Relaxed structures from a DFT study of an adlayer of SiCl on Si-terminated TaSi2(10-12)

They can include metastable forms and reference structures, such as a clean host or a free molecule. Learned potentials proposed many of the starting structures, and made any amorphous part.

A slab (Cl8Si68Ta27), relaxed in rev-vdW-DF2 with the first 45 atoms held:
103
Lattice="14.3049 0 0 -4.6427 10.6756 0 0 0 25" pbc="T T F"
Si 10.787 1.638 6
Si 6.519 2.264 6.038
Si -0.298 5.197 6
Si 9.74 5.822 6.038
Si 2.923 8.755 6
Si -1.344 9.381 6.038
Si 13.721 0.529 6.488
Si 2.636 4.087 6.488
Si 5.857 7.646 6.488
Ta 8.317 0.564 6.88
Si 4.068 1.101 6.86
Ta 11.538 4.123 6.88
Si 7.289 4.66 6.86
Ta 0.454 7.681 6.88
Si 10.509 8.218 6.86
Ta 0.257 3.004 7.31
Ta 3.478 6.563 7.31
Ta 6.698 10.121 7.31
Ta 1.67 0.107 7.74
Ta 4.891 3.665 7.74
Ta 8.112 7.224 7.74
Si 9.069 3.049 7.759
Si -2.015 6.607 7.759
Si 1.205 10.166 7.759
Si 12.182 1.921 8.132
Si 1.098 5.48 8.132
Si 4.319 9.038 8.132
Si 6.761 2.045 8.581
Si 2.493 2.671 8.62
Si 9.981 5.604 8.581
Si 5.714 6.229 8.62
Si -1.103 9.162 8.581
Si 8.935 9.788 8.62
Si 9.695 0.936 9.069
Si -1.389 4.494 9.069
Si 1.831 8.053 9.069
Si 0.042 1.508 9.442
Si 3.263 5.067 9.442
Si 6.483 8.625 9.442
Ta 4.291 0.971 9.461
Ta 7.512 4.53 9.461
Ta 10.733 8.088 9.461
Ta 10.536 3.411 9.891
Ta -0.548 6.97 9.891
Ta 2.672 10.528 9.891
Ta 11.941 0.496 10.303
Si 5.058 3.465 10.331
Ta 0.869 4.063 10.325
Si 8.264 7.001 10.31
Ta 4.093 7.63 10.345
Si -2.825 10.576 10.319
Si 8.195 2.3 10.694
Si 11.407 5.878 10.669
Si 0.324 9.419 10.692
Si 9.194 9.578 11.138
Si 2.758 2.469 11.163
Si 12.79 3.097 11.183
Si 5.993 6.024 11.195
Si 1.689 6.618 11.175
Si 4.906 10.219 11.191
Si 5.655 1.313 11.647
Si -2.206 8.449 11.632
Si 8.897 4.875 11.706
Ta 0.3 1.415 12.034
Ta 3.55 4.98 12.029
Ta 6.739 8.553 11.977
Si 10.353 1.975 12.19
Si -0.705 5.494 12.206
Si 2.496 9.077 12.182
Ta 3.257 0.227 12.434
Ta 9.691 7.355 12.405
Ta 6.511 3.755 12.494
Ta 11.171 4.497 12.806
Si 12.251 0.336 12.897
Ta 7.92 0.947 12.863
Ta 0.04 8.059 12.857
Si 1.153 3.962 12.987
Si 4.295 7.445 12.993
Si 4.054 2.693 13.339
Si 7.423 6.258 13.28
Si -3.803 9.769 13.321
Si 1.754 6.276 13.626
Si -2.284 6.857 13.592
Si 4.947 9.663 13.587
Si 0.944 10.412 13.659
Si 12.732 2.552 13.772
Si 8.775 3.347 13.763
Si 8.347 8.978 14.047
Si 1.925 1.893 14.08
Si 5.282 5.51 14.067
Si 6.04 1.939 14.528
Si -1.799 9.089 14.514
Si 9.362 0.844 15.097
Si 10.45 4.199 15.276
Si 11.351 2.067 15.707
Cl 7.801 8.842 16.04
Cl 1.395 1.807 16.084
Cl 4.715 5.501 16.064
Cl 6.193 2.346 16.548
Cl -1.493 9.342 16.548
Cl 9.77 5.5 16.746
Cl 3.997 10.66 16.865
Cl 12.027 1.486 17.574

A slab (Cl10Si70Ta27), relaxed in rev-vdW-DF2 with the first 45 atoms held:
107
Lattice="14.3049 0 0 -4.6427 10.6756 0 0 0 25" pbc="T T F"
Si 10.787 1.638 6
Si 6.519 2.264 6.038
Si -0.298 5.197 6
Si 9.74 5.822 6.038
Si 2.923 8.755 6
Si -1.344 9.381 6.038
Si 13.721 0.529 6.488
Si 2.636 4.087 6.488
Si 5.857 7.646 6.488
Ta 8.317 0.564 6.88
Si 4.068 1.101 6.86
Ta 11.538 4.123 6.88
Si 7.289 4.66 6.86
Ta 0.454 7.681 6.88
Si 10.509 8.218 6.86
Ta 0.257 3.004 7.31
Ta 3.478 6.563 7.31
Ta 6.698 10.121 7.31
Ta 1.67 0.107 7.74
Ta 4.891 3.665 7.74
Ta 8.112 7.224 7.74
Si 9.069 3.049 7.759
Si -2.015 6.607 7.759
Si 1.205 10.166 7.759
Si 12.182 1.921 8.132
Si 1.098 5.48 8.132
Si 4.319 9.038 8.132
Si 6.761 2.045 8.581
Si 2.493 2.671 8.62
Si 9.981 5.604 8.581
Si 5.714 6.229 8.62
Si -1.103 9.162 8.581
Si 8.935 9.788 8.62
Si 9.695 0.936 9.069
Si -1.389 4.494 9.069
Si 1.831 8.053 9.069
Si 0.042 1.508 9.442
Si 3.263 5.067 9.442
Si 6.483 8.625 9.442
Ta 4.291 0.971 9.461
Ta 7.512 4.53 9.461
Ta 10.733 8.088 9.461
Ta 10.536 3.411 9.891
Ta -0.548 6.97 9.891
Ta 2.672 10.528 9.891
Si 5.052 3.453 10.305
Si 8.259 7.022 10.328
Si -2.821 10.562 10.309
Ta 11.945 0.518 10.38
Ta 0.873 4.089 10.366
Ta 4.091 7.636 10.384
Si 8.178 2.307 10.667
Si 11.419 5.847 10.709
Si 0.324 9.412 10.681
Si 2.769 2.449 11.135
Si 12.766 3.018 11.108
Si 6.003 6.005 11.163
Si 1.693 6.677 11.193
Si 9.197 9.578 11.155
Si 4.911 10.228 11.224
Si 5.639 1.31 11.616
Si 8.896 4.899 11.635
Si -2.224 8.415 11.653
Ta 0.364 1.421 12.004
Ta 3.545 4.985 11.983
Si 10.32 1.959 12.067
Ta 6.734 8.546 12.07
Si 2.492 9.105 12.133
Si -0.695 5.561 12.167
Ta 3.268 0.18 12.43
Ta 6.498 3.718 12.422
Ta 9.69 7.336 12.445
Ta 7.89 1.008 12.856
Ta 11.142 4.484 12.892
Ta 0.037 8.093 12.877
Si 12.389 0.492 13.096
Si 1.254 3.885 13.06
Si 4.476 7.349 13.062
Si 4.085 2.68 13.291
Si -3.813 9.823 13.332
Si -1.004 3.232 13.442
Si 7.256 6.223 13.409
Si 1.758 6.169 13.596
Si 8.772 3.409 13.712
Si -2.314 6.88 13.687
Si 5.013 9.891 13.745
Si 0.942 10.455 13.658
Si 2.013 1.82 14.095
Si 5.13 5.211 14.072
Si 8.384 8.987 14.105
Si 6.037 1.942 14.548
Si -1.854 9.088 14.536
Si 9.313 5.597 14.588
Si 11.481 2.181 14.652
Si 9.331 1.308 15.007
Si 1.449 8.057 15.099
Si 3.76 8.431 15.083
Cl 4.329 4.931 15.965
Cl 1.566 1.874 16.112
Cl 7.997 8.992 16.137
Cl 12.392 2.289 16.545
Cl 6.078 2.172 16.599
Cl 9.68 5.82 16.616
Cl -1.634 9.477 16.556
Cl 4.643 8.027 16.907
Cl 9.085 0.872 17.012
Cl 0.942 7.301 16.968

A slab (Cl10Si70Ta27), relaxed in rev-vdW-DF2 with the first 45 atoms held:
107
Lattice="14.3049 0 0 -4.6427 10.6756 0 0 0 25" pbc="T T F"
Si 10.787 1.638 6
Si 6.519 2.264 6.038
Si -0.298 5.197 6
Si 9.74 5.822 6.038
Si 2.923 8.755 6
Si -1.344 9.381 6.038
Si 13.721 0.529 6.488
Si 2.636 4.087 6.488
Si 5.857 7.646 6.488
Ta 8.317 0.564 6.88
Si 4.068 1.101 6.86
Ta 11.538 4.123 6.88
Si 7.289 4.66 6.86
Ta 0.454 7.681 6.88
Si 10.509 8.218 6.86
Ta 0.257 3.004 7.31
Ta 3.478 6.563 7.31
Ta 6.698 10.121 7.31
Ta 1.67 0.107 7.74
Ta 4.891 3.665 7.74
Ta 8.112 7.224 7.74
Si 9.069 3.049 7.759
Si -2.015 6.607 7.759
Si 1.205 10.166 7.759
Si 12.182 1.921 8.132
Si 1.098 5.48 8.132
Si 4.319 9.038 8.132
Si 6.761 2.045 8.581
Si 2.493 2.671 8.62
Si 9.981 5.604 8.581
Si 5.714 6.229 8.62
Si -1.103 9.162 8.581
Si 8.935 9.788 8.62
Si 9.695 0.936 9.069
Si -1.389 4.494 9.069
Si 1.831 8.053 9.069
Si 0.042 1.508 9.442
Si 3.263 5.067 9.442
Si 6.483 8.625 9.442
Ta 4.291 0.971 9.461
Ta 7.512 4.53 9.461
Ta 10.733 8.088 9.461
Ta 10.536 3.411 9.891
Ta -0.548 6.97 9.891
Ta 2.672 10.528 9.891
Si 5.035 3.467 10.303
Ta 0.867 4.077 10.348
Si 8.284 7.033 10.346
Si -2.804 10.544 10.31
Ta 11.946 0.5 10.376
Ta 4.095 7.637 10.354
Si 8.163 2.308 10.667
Si 11.418 5.849 10.721
Si 0.312 9.435 10.675
Si 12.77 3.019 11.112
Si 2.77 2.458 11.158
Si 6 6.037 11.152
Si 1.693 6.666 11.202
Si 9.197 9.566 11.173
Si 4.917 10.208 11.221
Si 5.622 1.358 11.621
Si 8.893 4.884 11.628
Si -2.22 8.41 11.716
Ta 0.359 1.411 11.977
Ta 3.545 4.982 12.016
Ta 6.758 8.533 12.035
Si 10.316 1.907 12.054
Si -0.712 5.537 12.167
Si 2.5 9.076 12.177
Ta 6.48 3.773 12.394
Ta 3.208 0.199 12.469
Ta 9.737 7.307 12.512
Ta 7.872 0.975 12.849
Ta 0.06 8.08 12.835
Ta 11.13 4.406 12.865
Si 1.203 3.925 13.036
Si 4.268 7.426 13.003
Si 12.418 0.518 13.103
Si 7.31 6.237 13.349
Si -3.763 9.79 13.278
Si 4.065 2.719 13.391
Si -1.022 3.121 13.468
Si 8.776 3.343 13.628
Si 4.879 9.648 13.63
Si 0.94 10.501 13.569
Si 1.803 6.185 13.684
Si -2.221 6.733 13.764
Si 1.956 1.873 14.096
Si 5.185 5.395 14.068
Si 8.369 9.033 14.088
Si 6.059 2.072 14.516
Si 9.271 5.488 14.569
Si 11.366 2.216 14.669
Si -1.31 9.508 14.821
Si 9.364 0.999 14.969
Si 0.719 7.465 15.309
Si -1.532 7.415 15.918
Cl 1.208 1.764 16.028
Cl 4.631 5.439 16.065
Cl 7.947 8.968 16.116
Cl 4.09 0.002 16.441
Cl 6.473 2.559 16.484
Cl 2.126 8.39 16.526
Cl 12.148 2.478 16.608
Cl 9.414 5.624 16.622
Cl 9.113 0.454 16.947
Cl -2.162 7.206 17.886

A slab (Cl12Si72Ta27), relaxed in rev-vdW-DF2 with the first 45 atoms held:
111
Lattice="14.3049 0 0 -4.6427 10.6756 0 0 0 25" pbc="T T F"
Si 10.787 1.638 6
Si 6.519 2.264 6.038
Si -0.298 5.197 6
Si 9.74 5.822 6.038
Si 2.923 8.755 6
Si -1.344 9.381 6.038
Si 13.721 0.529 6.488
Si 2.636 4.087 6.488
Si 5.857 7.646 6.488
Ta 8.317 0.564 6.88
Si 4.068 1.101 6.86
Ta 11.538 4.123 6.88
Si 7.289 4.66 6.86
Ta 0.454 7.681 6.88
Si 10.509 8.218 6.86
Ta 0.257 3.004 7.31
Ta 3.478 6.563 7.31
Ta 6.698 10.121 7.31
Ta 1.67 0.107 7.74
Ta 4.891 3.665 7.74
Ta 8.112 7.224 7.74
Si 9.069 3.049 7.759
Si -2.015 6.607 7.759
Si 1.205 10.166 7.759
Si 12.182 1.921 8.132
Si 1.098 5.48 8.132
Si 4.319 9.038 8.132
Si 6.761 2.045 8.581
Si 2.493 2.671 8.62
Si 9.981 5.604 8.581
Si 5.714 6.229 8.62
Si -1.103 9.162 8.581
Si 8.935 9.788 8.62
Si 9.695 0.936 9.069
Si -1.389 4.494 9.069
Si 1.831 8.053 9.069
Si 0.042 1.508 9.442
Si 3.263 5.067 9.442
Si 6.483 8.625 9.442
Ta 4.291 0.971 9.461
Ta 7.512 4.53 9.461
Ta 10.733 8.088 9.461
Ta 10.536 3.411 9.891
Ta -0.548 6.97 9.891
Ta 2.672 10.528 9.891
Si 5.05 3.452 10.322
Ta 0.86 4.084 10.329
Si 8.285 7.013 10.338
Si -2.834 10.567 10.289
Ta 11.953 0.512 10.383
Ta 4.085 7.638 10.39
Si 8.201 2.287 10.682
Si 11.391 5.869 10.688
Si 0.295 9.406 10.714
Si 2.77 2.478 11.133
Si 5.985 5.99 11.139
Si 12.756 3.099 11.199
Si 9.189 9.53 11.164
Si 4.914 10.227 11.169
Si 1.677 6.627 11.281
Si 5.667 1.331 11.608
Si 8.874 4.861 11.617
Si -2.166 8.442 11.656
Ta 0.295 1.411 12.021
Ta 3.534 4.952 12.013
Ta 6.715 8.517 12.023
Si 10.365 1.977 12.113
Si -0.736 5.487 12.081
Si 2.48 9.098 12.067
Ta 3.26 0.233 12.355
Ta 6.513 3.741 12.453
Ta 9.727 7.27 12.543
Ta 7.892 0.956 12.873
Si 1.04 3.846 12.924
Ta 11.107 4.565 12.866
Si 4.395 7.461 13.047
Ta 0.091 8.016 13.024
Si 12.385 0.235 13.061
Si -3.688 9.97 13.224
Si 4.059 2.694 13.345
Si 7.257 6.229 13.321
Si 5.065 9.891 13.601
Si 0.875 10.544 13.634
Si 13.008 2.883 13.744
Si 8.838 3.245 13.678
Si -2.257 6.907 13.757
Si 1.968 5.749 13.995
Si 1.994 1.84 14.053
Si 5.145 5.361 14.072
Si 8.047 8.766 14.213
Si 2.395 8.031 14.365
Si 6.023 2.043 14.554
Si 9.181 5.375 14.558
Si -1.393 9.53 14.563
Si 10.487 8.405 14.9
Si 11.728 1.384 15.027
Si 9.39 1.2 15.11
Si -1.811 4.83 15.074
Si 0.012 6.386 15.136
Cl 6.976 8.359 15.969
Cl 1.464 1.967 16.054
Cl 4.667 5.39 16.096
Cl 2.819 8.875 16.198
Cl -0.953 10.073 16.518
Cl 6.116 2.347 16.59
Cl 8.963 5.447 16.613
Cl 12.6 0.755 16.795
Cl 12.067 4.256 17.02
Cl 10.304 8.522 16.953
Cl 9.035 0.932 17.136
Cl 0.207 6.842 17.153

A slab (Cl12Si72Ta27), relaxed in rev-vdW-DF2 with the first 45 atoms held:
111
Lattice="14.3049 0 0 -4.6427 10.6756 0 0 0 25" pbc="T T F"
Si 10.787 1.638 6
Si 6.519 2.264 6.038
Si -0.298 5.197 6
Si 9.74 5.822 6.038
Si 2.923 8.755 6
Si -1.344 9.381 6.038
Si 13.721 0.529 6.488
Si 2.636 4.087 6.488
Si 5.857 7.646 6.488
Ta 8.317 0.564 6.88
Si 4.068 1.101 6.86
Ta 11.538 4.123 6.88
Si 7.289 4.66 6.86
Ta 0.454 7.681 6.88
Si 10.509 8.218 6.86
Ta 0.257 3.004 7.31
Ta 3.478 6.563 7.31
Ta 6.698 10.121 7.31
Ta 1.67 0.107 7.74
Ta 4.891 3.665 7.74
Ta 8.112 7.224 7.74
Si 9.069 3.049 7.759
Si -2.015 6.607 7.759
Si 1.205 10.166 7.759
Si 12.182 1.921 8.132
Si 1.098 5.48 8.132
Si 4.319 9.038 8.132
Si 6.761 2.045 8.581
Si 2.493 2.671 8.62
Si 9.981 5.604 8.581
Si 5.714 6.229 8.62
Si -1.103 9.162 8.581
Si 8.935 9.788 8.62
Si 9.695 0.936 9.069
Si -1.389 4.494 9.069
Si 1.831 8.053 9.069
Si 0.042 1.508 9.442
Si 3.263 5.067 9.442
Si 6.483 8.625 9.442
Ta 4.291 0.971 9.461
Ta 7.512 4.53 9.461
Ta 10.733 8.088 9.461
Ta 10.536 3.411 9.891
Ta -0.548 6.97 9.891
Ta 2.672 10.528 9.891
Si 5.04 3.448 10.322
Si 8.261 7.006 10.323
Si -2.824 10.565 10.323
Ta 11.95 0.525 10.398
Ta 0.865 4.084 10.398
Ta 4.086 7.643 10.398
Si 8.204 2.294 10.668
Si 11.424 5.852 10.668
Si 0.34 9.411 10.668
Si 2.762 2.424 11.134
Si 5.983 5.983 11.134
Si 9.204 9.541 11.135
Si 12.762 3.116 11.214
Si 1.678 6.675 11.214
Si 4.899 10.233 11.214
Si 5.66 1.32 11.605
Si 8.88 4.878 11.606
Si -2.205 8.436 11.606
Ta 0.291 1.418 12.03
Ta 3.511 4.976 12.029
Ta 6.733 8.535 12.03
Si 10.358 1.999 12.119
Si -0.727 5.558 12.119
Si 2.494 9.116 12.118
Ta 3.316 0.159 12.424
Ta 6.537 3.718 12.424
Ta 9.757 7.275 12.426
Ta 7.894 1.029 12.872
Ta 11.114 4.587 12.872
Ta 0.03 8.146 12.872
Si 12.366 0.225 13.087
Si 1.283 3.782 13.086
Si 4.503 7.341 13.086
Si 3.99 2.688 13.332
Si 7.21 6.246 13.332
Si -3.874 9.806 13.333
Si 12.947 2.851 13.735
Si 8.839 3.358 13.712
Si 1.864 6.41 13.735
Si -2.245 6.918 13.715
Si 5.085 9.97 13.735
Si 0.975 10.476 13.714
Si 1.931 1.617 14.065
Si 5.15 5.175 14.065
Si 8.373 8.735 14.066
Si 5.956 2.007 14.54
Si 9.173 5.564 14.541
Si -1.909 9.125 14.54
Si 3.806 8.504 15.05
Si 9.322 1.362 15.094
Si 11.667 1.388 15.052
Si -1.76 4.921 15.093
Si 0.585 4.945 15.051
Si 1.461 8.48 15.094
Cl 1.397 1.486 16.047
Cl 4.612 5.042 16.045
Cl 7.837 8.602 16.047
Cl 5.891 2.108 16.603
Cl 9.107 5.663 16.605
Cl -1.968 9.227 16.603
Cl 12.423 1.019 16.939
Cl 1.337 4.575 16.939
Cl 4.561 8.132 16.936
Cl 8.866 0.938 17.07
Cl 12.088 4.504 17.069
Cl 1.007 8.056 17.069

A slab (Cl12Si72Ta27), relaxed in rev-vdW-DF2 with the first 45 atoms held:
111
Lattice="14.3049 0 0 -4.6427 10.6756 0 0 0 25" pbc="T T F"
Si 10.787 1.638 6
Si 6.519 2.264 6.038
Si -0.298 5.197 6
Si 9.74 5.822 6.038
Si 2.923 8.755 6
Si -1.344 9.381 6.038
Si 13.721 0.529 6.488
Si 2.636 4.087 6.488
Si 5.857 7.646 6.488
Ta 8.317 0.564 6.88
Si 4.068 1.101 6.86
Ta 11.538 4.123 6.88
Si 7.289 4.66 6.86
Ta 0.454 7.681 6.88
Si 10.509 8.218 6.86
Ta 0.257 3.004 7.31
Ta 3.478 6.563 7.31
Ta 6.698 10.121 7.31
Ta 1.67 0.107 7.74
Ta 4.891 3.665 7.74
Ta 8.112 7.224 7.74
Si 9.069 3.049 7.759
Si -2.015 6.607 7.759
Si 1.205 10.166 7.759
Si 12.182 1.921 8.132
Si 1.098 5.48 8.132
Si 4.319 9.038 8.132
Si 6.761 2.045 8.581
Si 2.493 2.671 8.62
Si 9.981 5.604 8.581
Si 5.714 6.229 8.62
Si -1.103 9.162 8.581
Si 8.935 9.788 8.62
Si 9.695 0.936 9.069
Si -1.389 4.494 9.069
Si 1.831 8.053 9.069
Si 0.042 1.508 9.442
Si 3.263 5.067 9.442
Si 6.483 8.625 9.442
Ta 4.291 0.971 9.461
Ta 7.512 4.53 9.461
Ta 10.733 8.088 9.461
Ta 10.536 3.411 9.891
Ta -0.548 6.97 9.891
Ta 2.672 10.528 9.891
Si 5.055 3.452 10.336
Si 8.253 7.007 10.283
Si -2.817 10.574 10.326
Ta 11.944 0.536 10.398
Ta 0.864 4.076 10.399
Ta 4.088 7.629 10.397
Si 11.432 5.854 10.629
Si 8.19 2.313 10.69
Si 0.341 9.402 10.672
Si 2.752 2.419 11.131
Si 9.199 9.569 11.107
Si 12.768 3.111 11.208
Si 5.983 5.981 11.22
Si 1.681 6.668 11.217
Si 4.89 10.243 11.211
Si 5.67 1.302 11.607
Si -2.167 8.46 11.593
Si 8.833 4.902 11.676
Ta 0.287 1.405 12.038
Ta 3.5 4.962 12.043
Ta 6.704 8.56 12.019
Si 10.356 1.985 12.115
Si -0.745 5.549 12.129
Si 2.503 9.082 12.116
Ta 9.803 7.328 12.265
Ta 3.337 0.173 12.444
Ta 6.502 3.659 12.54
Ta 11.108 4.548 12.781
Ta 7.91 1.027 12.883
Ta 0.034 8.106 12.883
Si 12.357 0.182 13.106
Si 1.24 3.762 13.11
Si 4.523 7.375 13.077
Si 7.548 6.466 13.242
Si 4.003 2.661 13.296
Si -3.834 9.761 13.286
Si -2.343 6.884 13.682
Si 5.118 9.987 13.75
Si 1.017 10.374 13.691
Si 12.909 2.83 13.764
Si 8.909 3.435 13.789
Si 1.752 6.29 13.765
Si 8.435 8.691 14.042
Si 1.924 1.63 14.076
Si 4.897 5.218 14.206
Si -1.878 9.082 14.528
Si 5.94 1.845 14.551
Si 7.246 4.909 14.837
Si -1.933 4.901 15.048
Si 11.63 1.335 15.061
Si 9.283 1.372 15.096
Si 0.404 4.857 15.125
Si 1.512 8.378 15.103
Si 3.851 8.512 15.057
Cl 3.901 4.789 15.994
Cl 1.424 1.468 16.064
Cl 8.208 8.39 16.074
Cl 5.676 1.922 16.601
Cl -1.928 9.195 16.591
Cl 4.721 7.944 16.845
Cl 12.384 0.9 16.935
Cl 11.48 4.621 16.896
Cl 7.369 4.961 16.889
Cl 8.787 0.905 17.057
Cl 0.86 4.484 17.113
Cl 1.062 8.002 17.089

A slab (Cl13Si73Ta27), relaxed in rev-vdW-DF2 with the first 45 atoms held:
113
Lattice="14.3049 0 0 -4.6427 10.6756 0 0 0 25" pbc="T T F"
Si 10.787 1.638 6
Si 6.519 2.264 6.038
Si -0.298 5.197 6
Si 9.74 5.822 6.038
Si 2.923 8.755 6
Si -1.344 9.381 6.038
Si 13.721 0.529 6.488
Si 2.636 4.087 6.488
Si 5.857 7.646 6.488
Ta 8.317 0.564 6.88
Si 4.068 1.101 6.86
Ta 11.538 4.123 6.88
Si 7.289 4.66 6.86
Ta 0.454 7.681 6.88
Si 10.509 8.218 6.86
Ta 0.257 3.004 7.31
Ta 3.478 6.563 7.31
Ta 6.698 10.121 7.31
Ta 1.67 0.107 7.74
Ta 4.891 3.665 7.74
Ta 8.112 7.224 7.74
Si 9.069 3.049 7.759
Si -2.015 6.607 7.759
Si 1.205 10.166 7.759
Si 12.182 1.921 8.132
Si 1.098 5.48 8.132
Si 4.319 9.038 8.132
Si 6.761 2.045 8.581
Si 2.493 2.671 8.62
Si 9.981 5.604 8.581
Si 5.714 6.229 8.62
Si -1.103 9.162 8.581
Si 8.935 9.788 8.62
Si 9.695 0.936 9.069
Si -1.389 4.494 9.069
Si 1.831 8.053 9.069
Si 0.042 1.508 9.442
Si 3.263 5.067 9.442
Si 6.483 8.625 9.442
Ta 4.291 0.971 9.461
Ta 7.512 4.53 9.461
Ta 10.733 8.088 9.461
Ta 10.536 3.411 9.891
Ta -0.548 6.97 9.891
Ta 2.672 10.528 9.891
Si 8.262 6.996 10.297
Si -2.821 10.568 10.325
Ta 11.942 0.529 10.377
Si 5.065 3.453 10.357
Ta 0.868 4.079 10.396
Ta 4.081 7.631 10.392
Si 8.188 2.303 10.695
Si 11.414 5.859 10.675
Si 0.34 9.41 10.664
Si 2.766 2.424 11.136
Si 5.938 5.957 11.134
Si 9.211 9.576 11.131
Si 12.769 3.112 11.211
Si 1.682 6.672 11.211
Si 4.889 10.24 11.2
Si 5.671 1.313 11.613
Si 8.88 4.865 11.623
Si -2.192 8.448 11.591
Ta 0.282 1.411 12.04
Ta 3.488 4.958 12.031
Ta 6.715 8.554 12.007
Si 10.364 1.961 12.108
Si -0.72 5.545 12.128
Si 2.497 9.098 12.119
Ta 3.327 0.165 12.415
Ta 9.742 7.316 12.36
Ta 6.545 3.718 12.588
Ta 7.908 0.997 12.883
Ta 11.11 4.538 12.856
Ta 0.031 8.124 12.854
Si 12.314 0.228 13.056
Si 1.258 3.776 13.102
Si 7.364 6.377 13.148
Si 4.52 7.384 13.096
Si 4.004 2.657 13.328
Si -3.882 9.815 13.381
Si 12.936 2.777 13.749
Si -2.247 6.935 13.657
Si 0.974 10.403 13.688
Si 8.921 3.34 13.8
Si 1.795 6.338 13.755
Si 5.099 9.96 13.757
Si 1.937 1.62 14.071
Si 8.37 8.765 14.052
Si 4.885 5.241 14.168
Si 9.566 5.932 14.532
Si -1.889 9.151 14.525
Si 5.946 1.864 14.562
Si 7.346 4.81 14.913
Si 11.653 1.324 15.079
Si 9.291 1.377 15.13
Si -1.862 4.824 15.072
Si 0.479 4.908 15.109
Si 1.466 8.419 15.087
Si 3.806 8.515 15.092
Cl 7.506 8.46 15.907
Cl 3.963 4.819 15.979
Cl 1.439 1.542 16.064
Cl 10.049 6.646 16.431
Cl 5.664 1.853 16.614
Cl -1.863 9.324 16.581
Cl 12.466 0.784 16.901
Cl 11.872 4.117 16.948
Cl 7.124 4.901 16.962
Cl 4.47 7.969 16.975
Cl 8.819 0.962 17.106
Cl 0.983 4.564 17.091
Cl 0.997 8.01 17.061

A slab (Cl13Si73Ta27), relaxed in rev-vdW-DF2 with the first 45 atoms held:
113
Lattice="14.3049 0 0 -4.6427 10.6756 0 0 0 25" pbc="T T F"
Si 10.787 1.638 6
Si 6.519 2.264 6.038
Si -0.298 5.197 6
Si 9.74 5.822 6.038
Si 2.923 8.755 6
Si -1.344 9.381 6.038
Si 13.721 0.529 6.488
Si 2.636 4.087 6.488
Si 5.857 7.646 6.488
Ta 8.317 0.564 6.88
Si 4.068 1.101 6.86
Ta 11.538 4.123 6.88
Si 7.289 4.66 6.86
Ta 0.454 7.681 6.88
Si 10.509 8.218 6.86
Ta 0.257 3.004 7.31
Ta 3.478 6.563 7.31
Ta 6.698 10.121 7.31
Ta 1.67 0.107 7.74
Ta 4.891 3.665 7.74
Ta 8.112 7.224 7.74
Si 9.069 3.049 7.759
Si -2.015 6.607 7.759
Si 1.205 10.166 7.759
Si 12.182 1.921 8.132
Si 1.098 5.48 8.132
Si 4.319 9.038 8.132
Si 6.761 2.045 8.581
Si 2.493 2.671 8.62
Si 9.981 5.604 8.581
Si 5.714 6.229 8.62
Si -1.103 9.162 8.581
Si 8.935 9.788 8.62
Si 9.695 0.936 9.069
Si -1.389 4.494 9.069
Si 1.831 8.053 9.069
Si 0.042 1.508 9.442
Si 3.263 5.067 9.442
Si 6.483 8.625 9.442
Ta 4.291 0.971 9.461
Ta 7.512 4.53 9.461
Ta 10.733 8.088 9.461
Ta 10.536 3.411 9.891
Ta -0.548 6.97 9.891
Ta 2.672 10.528 9.891
Si 5.078 3.44 10.338
Ta 0.868 4.073 10.331
Si 8.258 7 10.293
Si -2.818 10.575 10.332
Ta 11.942 0.526 10.382
Ta 4.074 7.632 10.398
Si 8.189 2.305 10.694
Si 11.406 5.859 10.679
Si 0.323 9.395 10.719
Si 2.757 2.437 11.137
Si 5.958 5.971 11.131
Si 9.215 9.579 11.13
Si 12.776 3.107 11.212
Si 1.676 6.661 11.22
Si 4.884 10.244 11.214
Si 5.663 1.31 11.61
Si 8.889 4.875 11.632
Si -2.148 8.457 11.608
Ta 0.294 1.423 12.043
Ta 3.529 4.947 11.967
Ta 6.7 8.553 12.026
Si 10.36 1.967 12.108
Si -0.714 5.517 12.108
Si 2.465 9.106 12.149
Ta 9.731 7.328 12.347
Ta 3.284 0.206 12.462
Ta 6.539 3.741 12.567
Ta 7.89 1.002 12.873
Ta 11.126 4.542 12.868
Si 12.317 0.234 13.048
Si 1.182 3.935 12.964
Ta 0.041 8.045 13.021
Si 4.514 7.328 13.106
Si 7.387 6.373 13.152
Si 4.041 2.666 13.304
Si -3.915 9.841 13.378
Si -2.315 6.984 13.63
Si 12.964 2.78 13.741
Si 2.055 6.226 13.651
Si 0.925 10.474 13.73
Si 8.926 3.332 13.813
Si 4.983 9.85 13.777
Si 1.921 1.854 14.085
Si 8.366 8.759 14.065
Si 4.854 5.197 14.161
Si 6.012 1.943 14.549
Si 9.615 5.918 14.537
Si -1.95 9.212 14.55
Si 7.356 4.827 14.912
Si -1.669 4.8 15.001
Si 9.316 1.303 15.109
Si 11.676 1.335 15.061
Si 0.261 6.204 15.08
Si 3.646 8.376 15.117
Si 1.353 8.829 15.326
Cl 3.844 4.759 15.932
Cl 7.554 8.458 15.94
Cl 1.48 1.99 16.102
Cl 10.093 6.526 16.469
Cl 5.791 2.045 16.594
Cl -2.073 9.392 16.606
Cl 12.517 0.8 16.871
Cl 12.249 4.167 16.943
Cl 7.034 5.082 16.936
Cl 4.423 7.857 16.964
Cl 8.854 0.868 17.083
Cl 0.876 6.065 17.072
Cl 1.092 9.356 17.309
